Relaxed structures from a DFT study of the reaction AsH2C(CH3)3(g) → AsHC(CH3)3* + H* (dissociative adsorption; AsHC(CH3)3 goes to the Ga atom and H to the As atom) at a threefold atom at the trench's edge and the dimer atom that it bears (bare Ga and bare As) on clean GaAs(001)-β2(2×4)

They can include metastable forms and reference structures, such as a clean host or a free molecule. Learned potentials proposed many of the starting structures, and made any amorphous part.

A slab (As57C4Ga44H35), relaxed in r2SCAN+rVV10 with the first 56 atoms held:
140
Lattice="15.9741 0 0 0 15.9741 0 0 0 25" pbc="T T F"
H 0.833 0 6
H 3.16 0 6
H 7.154 0 6
H 8.82 0 6
H 11.147 0 6
H 15.141 0 6
H 3.16 3.994 6
H 4.827 3.994 6
H 7.154 3.994 6
H 11.147 3.994 6
H 12.814 3.994 6
H 15.141 3.994 6
H 0.833 7.987 6
H 3.16 7.987 6
H 7.154 7.987 6
H 8.82 7.987 6
H 11.147 7.987 6
H 15.141 7.987 6
H 3.16 11.981 6
H 4.827 11.981 6
H 7.154 11.981 6
H 11.147 11.981 6
H 12.814 11.981 6
H 15.141 11.981 6
As 1.997 0 6.994
As 5.99 0 6.994
As 9.984 0 6.994
As 13.977 0 6.994
As 1.997 3.994 6.994
As 5.99 3.994 6.994
As 9.984 3.994 6.994
As 13.977 3.994 6.994
As 1.997 7.987 6.994
As 5.99 7.987 6.994
As 9.984 7.987 6.994
As 13.977 7.987 6.994
As 1.997 11.981 6.994
As 5.99 11.981 6.994
As 9.984 11.981 6.994
As 13.977 11.981 6.994
Ga 1.997 1.997 8.406
Ga 5.99 1.997 8.406
Ga 9.984 1.997 8.406
Ga 13.977 1.997 8.406
Ga 1.997 5.99 8.406
Ga 5.99 5.99 8.406
Ga 9.984 5.99 8.406
Ga 13.977 5.99 8.406
Ga 1.997 9.984 8.406
Ga 5.99 9.984 8.406
Ga 9.984 9.984 8.406
Ga 13.977 9.984 8.406
Ga 1.997 13.977 8.406
Ga 5.99 13.977 8.406
Ga 9.984 13.977 8.406
Ga 13.977 13.977 8.406
As 4.014 2.01 9.809
As 11.973 1.962 9.76
As 0.047 2.075 9.76
As 8.003 2.08 9.803
As 8.001 5.908 9.801
As 4.015 5.981 9.813
As 4.015 9.992 9.81
As 11.973 9.954 9.759
As 0.047 10.064 9.76
As 8.003 10.057 9.804
As 8.005 13.893 9.806
As 4.015 13.965 9.811
As 12.046 5.993 9.908
As 15.956 5.953 9.896
As 15.955 13.939 9.9
As 12.049 13.977 9.906
Ga 8.054 0 11.066
Ga 8.055 7.978 11.076
Ga 4.08 0.001 11.155
Ga 12.331 0.073 11.231
Ga 15.789 0.105 11.166
Ga 4.085 7.988 11.164
Ga 12.301 8.07 11.238
Ga 15.793 8.091 11.16
Ga 12.166 3.884 11.277
Ga 15.934 3.924 11.346
Ga 4.108 3.994 11.291
Ga 8.045 3.997 11.346
Ga 12.198 11.875 11.274
Ga 4.106 11.977 11.289
Ga 8.052 11.973 11.345
Ga 15.922 11.907 11.353
As 10.126 7.983 12.413
As 10.148 15.969 12.417
As 1.953 0.012 12.453
As 6.09 -0.001 12.466
As 1.952 8.001 12.455
As 6.093 7.98 12.476
As 10.061 3.988 12.748
As 14.076 0.74 12.821
As 14.036 3.274 12.79
As 2.094 3.993 12.767
As 6.066 3.999 12.848
As 14.076 8.722 12.805
As 14.036 11.255 12.816
As 2.095 11.976 12.764
As 6.068 11.974 12.847
As 10.083 11.965 12.775
Ga 2.687 1.852 13.82
Ga 9.476 1.85 13.79
Ga 2.679 6.145 13.806
Ga 2.69 9.84 13.824
Ga 9.46 9.825 13.813
Ga 2.677 14.127 13.801
Ga 9.472 14.114 13.797
Ga 9.751 6.147 13.966
Ga 6.085 1.798 14.097
Ga 6.107 6.192 14.123
Ga 6.093 9.773 14.113
Ga 6.083 14.175 14.098
H 13.165 5.759 14.228
As 12.027 6.123 15.147
H 12.218 3.128 15.451
As 4.142 1.249 15.607
As 8.038 1.255 15.6
As 4.129 6.726 15.599
As 8.043 6.698 15.608
As 4.139 9.235 15.614
As 8.041 9.212 15.63
As 4.132 14.716 15.596
As 8.035 14.718 15.604
H 12.558 7.431 15.67
H 14.349 4.375 16.106
H 10.664 3.606 16.175
C 11.743 3.551 16.341
C 12.327 4.914 16.698
C 13.826 4.815 16.958
H 11.914 2.86 17.172
H 14.266 5.791 17.175
H 10.521 5.653 17.678
H 13.995 4.172 17.827
C 11.588 5.529 17.882
H 12.003 6.5 18.159
H 11.685 4.866 18.747

A slab (As57C4Ga44H35), relaxed in r2SCAN+rVV10 with the first 56 atoms held:
140
Lattice="15.9741 0 0 0 15.9741 0 0 0 25" pbc="T T F"
H 0.833 0 6
H 3.16 0 6
H 7.154 0 6
H 8.82 0 6
H 11.147 0 6
H 15.141 0 6
H 3.16 3.994 6
H 4.827 3.994 6
H 7.154 3.994 6
H 11.147 3.994 6
H 12.814 3.994 6
H 15.141 3.994 6
H 0.833 7.987 6
H 3.16 7.987 6
H 7.154 7.987 6
H 8.82 7.987 6
H 11.147 7.987 6
H 15.141 7.987 6
H 3.16 11.981 6
H 4.827 11.981 6
H 7.154 11.981 6
H 11.147 11.981 6
H 12.814 11.981 6
H 15.141 11.981 6
As 1.997 0 6.994
As 5.99 0 6.994
As 9.984 0 6.994
As 13.977 0 6.994
As 1.997 3.994 6.994
As 5.99 3.994 6.994
As 9.984 3.994 6.994
As 13.977 3.994 6.994
As 1.997 7.987 6.994
As 5.99 7.987 6.994
As 9.984 7.987 6.994
As 13.977 7.987 6.994
As 1.997 11.981 6.994
As 5.99 11.981 6.994
As 9.984 11.981 6.994
As 13.977 11.981 6.994
Ga 1.997 1.997 8.406
Ga 5.99 1.997 8.406
Ga 9.984 1.997 8.406
Ga 13.977 1.997 8.406
Ga 1.997 5.99 8.406
Ga 5.99 5.99 8.406
Ga 9.984 5.99 8.406
Ga 13.977 5.99 8.406
Ga 1.997 9.984 8.406
Ga 5.99 9.984 8.406
Ga 9.984 9.984 8.406
Ga 13.977 9.984 8.406
Ga 1.997 13.977 8.406
Ga 5.99 13.977 8.406
Ga 9.984 13.977 8.406
Ga 13.977 13.977 8.406
As 4.014 2.006 9.808
As 11.97 1.966 9.769
As 0.049 2.077 9.752
As 8.004 2.076 9.807
As 8.005 5.897 9.813
As 4.015 5.975 9.81
As 4.014 9.989 9.807
As 11.972 9.953 9.761
As 0.046 10.065 9.759
As 8.004 10.062 9.804
As 8.005 13.911 9.812
As 4.014 13.963 9.808
As 12.046 5.994 9.906
As 15.958 5.961 9.892
As 15.954 13.936 9.895
As 12.047 13.981 9.906
Ga 8.066 0.014 11.097
Ga 15.801 0.104 11.149
Ga 8.054 7.98 11.069
Ga 12.298 0.071 11.247
Ga 4.08 7.983 11.155
Ga 12.327 8.064 11.232
Ga 15.787 8.097 11.164
Ga 4.083 15.971 11.152
Ga 12.164 3.899 11.285
Ga 15.949 3.931 11.328
Ga 4.113 3.989 11.29
Ga 12.196 11.879 11.27
Ga 4.099 11.974 11.282
Ga 8.046 11.983 11.341
Ga 8.056 3.978 11.366
Ga 15.918 11.907 11.351
As 1.951 0.007 12.442
As 1.951 7.996 12.449
As 10.146 7.993 12.422
As 10.135 0.022 12.454
As 6.088 7.979 12.467
As 6.08 15.97 12.472
As 14.089 0.755 12.787
As 14.058 3.293 12.769
As 2.096 3.988 12.758
As 10.071 3.959 12.795
As 14.076 8.725 12.818
As 14.032 11.264 12.812
As 2.088 11.97 12.757
As 6.056 11.971 12.838
As 10.079 11.969 12.768
As 6.063 3.975 12.856
Ga 2.663 1.846 13.82
Ga 2.674 6.138 13.799
Ga 9.486 6.125 13.792
Ga 2.681 9.835 13.82
Ga 9.458 9.835 13.811
Ga 2.658 14.121 13.797
Ga 9.446 14.113 13.788
Ga 9.705 1.817 14.042
Ga 6.059 1.773 14.126
Ga 6.081 6.178 14.098
Ga 6.078 9.775 14.1
Ga 6.052 14.167 14.097
H 12.992 2.513 15.089
H 12.996 15.201 15.12
As 4.092 1.243 15.616
As 7.959 1.227 15.629
As 11.712 1.923 15.629
As 4.128 6.724 15.595
As 8.037 6.722 15.598
As 4.134 9.231 15.609
As 8.024 9.235 15.615
As 4.097 14.708 15.598
As 7.997 14.686 15.604
H 11.344 14.84 15.672
C 12.351 15.118 15.997
H 14.432 0.858 16.497
H 12.729 14.306 16.625
H 11.402 2.978 16.66
C 12.323 0.432 16.813
C 13.717 0.784 17.318
H 10.31 0.129 17.6
H 13.723 1.724 17.872
C 11.323 0.321 17.959
H 14.059 15.969 17.996
H 11.306 1.224 18.571
H 11.614 15.458 18.601

A slab (As57C4Ga44H35), relaxed in r2SCAN+rVV10 with the first 56 atoms held:
140
Lattice="15.9741 0 0 0 15.9741 0 0 0 25" pbc="T T F"
H 0.833 0 6
H 3.16 0 6
H 7.154 0 6
H 8.82 0 6
H 11.147 0 6
H 15.141 0 6
H 3.16 3.994 6
H 4.827 3.994 6
H 7.154 3.994 6
H 11.147 3.994 6
H 12.814 3.994 6
H 15.141 3.994 6
H 0.833 7.987 6
H 3.16 7.987 6
H 7.154 7.987 6
H 8.82 7.987 6
H 11.147 7.987 6
H 15.141 7.987 6
H 3.16 11.981 6
H 4.827 11.981 6
H 7.154 11.981 6
H 11.147 11.981 6
H 12.814 11.981 6
H 15.141 11.981 6
As 1.997 0 6.994
As 5.99 0 6.994
As 9.984 0 6.994
As 13.977 0 6.994
As 1.997 3.994 6.994
As 5.99 3.994 6.994
As 9.984 3.994 6.994
As 13.977 3.994 6.994
As 1.997 7.987 6.994
As 5.99 7.987 6.994
As 9.984 7.987 6.994
As 13.977 7.987 6.994
As 1.997 11.981 6.994
As 5.99 11.981 6.994
As 9.984 11.981 6.994
As 13.977 11.981 6.994
Ga 1.997 1.997 8.406
Ga 5.99 1.997 8.406
Ga 9.984 1.997 8.406
Ga 13.977 1.997 8.406
Ga 1.997 5.99 8.406
Ga 5.99 5.99 8.406
Ga 9.984 5.99 8.406
Ga 13.977 5.99 8.406
Ga 1.997 9.984 8.406
Ga 5.99 9.984 8.406
Ga 9.984 9.984 8.406
Ga 13.977 9.984 8.406
Ga 1.997 13.977 8.406
Ga 5.99 13.977 8.406
Ga 9.984 13.977 8.406
Ga 13.977 13.977 8.406
As 4.014 2.009 9.81
As 11.973 1.962 9.76
As 0.047 2.075 9.76
As 8.003 2.08 9.803
As 8.001 5.908 9.801
As 4.015 5.981 9.813
As 4.015 9.993 9.81
As 11.973 9.954 9.759
As 0.047 10.064 9.76
As 8.003 10.057 9.804
As 8.004 13.893 9.806
As 4.016 13.965 9.811
As 12.047 5.993 9.908
As 15.956 5.953 9.896
As 15.955 13.939 9.9
As 12.049 13.977 9.906
Ga 8.053 0 11.066
Ga 8.055 7.978 11.077
Ga 4.08 0.001 11.155
Ga 12.33 0.073 11.231
Ga 15.788 0.105 11.167
Ga 4.085 7.988 11.164
Ga 12.301 8.07 11.238
Ga 15.792 8.091 11.16
Ga 12.166 3.884 11.277
Ga 15.933 3.924 11.346
Ga 4.108 3.994 11.291
Ga 8.046 3.997 11.345
Ga 12.198 11.876 11.275
Ga 4.106 11.978 11.289
Ga 8.052 11.973 11.345
Ga 15.923 11.907 11.353
As 10.127 7.982 12.414
As 10.147 15.967 12.416
As 1.953 0.012 12.453
As 6.09 -0.001 12.466
As 1.952 8 12.455
As 6.093 7.981 12.476
As 10.061 3.988 12.749
As 14.075 0.74 12.821
As 14.037 3.273 12.791
As 2.094 3.993 12.767
As 6.066 3.999 12.848
As 14.076 8.722 12.806
As 14.036 11.257 12.815
As 2.095 11.976 12.764
As 6.069 11.974 12.847
As 10.083 11.965 12.776
Ga 9.476 1.85 13.789
Ga 2.688 1.852 13.82
Ga 2.68 6.144 13.806
Ga 2.689 9.839 13.824
Ga 9.46 9.825 13.813
Ga 2.677 14.127 13.801
Ga 9.472 14.114 13.797
Ga 9.75 6.146 13.969
Ga 6.086 1.799 14.097
Ga 6.106 6.193 14.121
Ga 6.093 9.773 14.113
Ga 6.083 14.176 14.098
H 13.162 5.771 14.224
As 12.027 6.131 15.147
H 12.239 3.14 15.459
As 4.142 1.249 15.608
As 8.04 1.255 15.6
As 4.129 6.726 15.598
As 8.039 6.699 15.608
As 4.139 9.236 15.614
As 8.041 9.212 15.63
As 4.132 14.716 15.597
As 8.035 14.719 15.605
H 12.55 7.445 15.661
H 14.363 4.398 16.102
H 10.685 3.61 16.189
C 11.765 3.561 16.35
C 12.342 4.929 16.701
C 13.842 4.841 16.953
H 11.944 2.874 17.182
H 14.277 5.821 17.16
H 10.538 5.662 17.687
H 14.02 4.206 17.827
C 11.605 5.544 17.886
H 12.017 6.517 18.158
H 11.711 4.883 18.752
